Relaxed structures: P42/nmc ZrO2(101) on P-3m1 CaZn2As2(0001)

2 cells of ZrO2(101) on 3 of CaZn2As2(0001), with [1-1-1] along [1-100]; the film is strained by −0.4% and −1.9% in the plane and +2.1% along its normal. The learned potential PET-MAD placed the film on the substrate, for up to three pairs of terminations. DFT then relaxed up to 6 Å on each side of the interface, with the rest of the substrate held and the rest of the film rigid, and the same atoms of each slab alone.

The strained slab of P42/nmc ZrO2(101) alone (56 O and 28 Zr atoms), relaxed in r2SCAN+rVV10:
84
Lattice="0 7.1596 0 -6.2004 -3.5798 0 0 0 33.6" pbc="T T F"
O -3.147 -0.723 6.937
O -0.046 1.068 6.937
O -6.164 0.794 7.138
O -3.064 2.584 7.139
Zr -4.118 0.861 7.801
Zr -1.018 2.652 7.801
Zr -4.201 4.451 7.868
Zr -1.101 6.24 7.868
O -5.3 2.841 8.489
O -2.2 4.631 8.489
O -5.079 -1.034 8.708
O -1.98 0.756 8.707
O -4.21 1.023 9.895
O -1.11 2.813 9.895
O -4.052 4.275 10.143
O -0.952 6.065 10.143
Zr -5.157 -0.95 10.771
Zr -2.057 0.84 10.771
Zr -5.17 2.632 10.79
Zr -2.07 4.422 10.79
O -3.186 -0.789 11.397
O -0.086 1.002 11.397
O -6.086 0.673 11.672
O -2.985 2.463 11.673
O -5.237 2.777 12.879
O -2.137 4.567 12.879
O -5.024 -1.181 13.194
O -1.924 0.608 13.194
Zr -6.145 0.766 13.748
Zr -3.045 2.556 13.748
Zr -6.165 -2.784 13.829
Zr -3.065 -0.994 13.829
O -4.19 0.96 14.394
O -1.09 2.75 14.394
O -3.972 4.157 14.699
O -0.872 5.947 14.699
O -3.139 -0.856 15.9
O -0.039 0.934 15.9
O -6.027 0.555 16.215
O -2.927 2.345 16.215
Zr -4.067 0.742 16.85
Zr -0.967 2.532 16.85
Zr -4.047 4.293 16.769
Zr -0.947 6.082 16.769
O -5.193 2.697 17.415
O -2.093 4.487 17.415
O -4.975 -1.266 17.72
O -1.875 0.524 17.72
O -4.142 0.88 18.921
O -1.042 2.67 18.921
O -3.929 4.082 19.236
O -0.829 5.871 19.236
Zr -5.05 -1.131 19.79
Zr -1.95 0.659 19.79
Zr -5.07 2.479 19.871
Zr -1.97 4.269 19.871
O -6.195 -2.726 20.436
O -3.095 -0.936 20.436
O -5.977 0.47 20.741
O -2.877 2.26 20.741
O -5.128 2.579 21.939
O -2.028 4.369 21.939
O -4.929 -1.341 22.226
O -1.828 0.449 22.226
Zr -6.056 -2.968 22.84
Zr -2.956 -1.178 22.84
Zr -6.053 0.608 22.831
Zr -2.953 2.397 22.831
O -4.074 0.765 23.474
O -0.974 2.555 23.474
O -3.892 4.008 23.726
O -0.792 5.798 23.726
O -6.126 -2.868 24.898
O -3.026 -1.078 24.898
O -5.919 0.388 25.132
O -2.819 2.178 25.132
Zr -3.932 0.557 25.749
Zr -0.832 2.347 25.749
Zr -3.985 4.171 25.819
Zr -0.885 5.961 25.819
O -5.054 2.457 26.479
O -1.954 4.247 26.479
O -4.934 -1.382 26.687
O -1.834 0.407 26.687
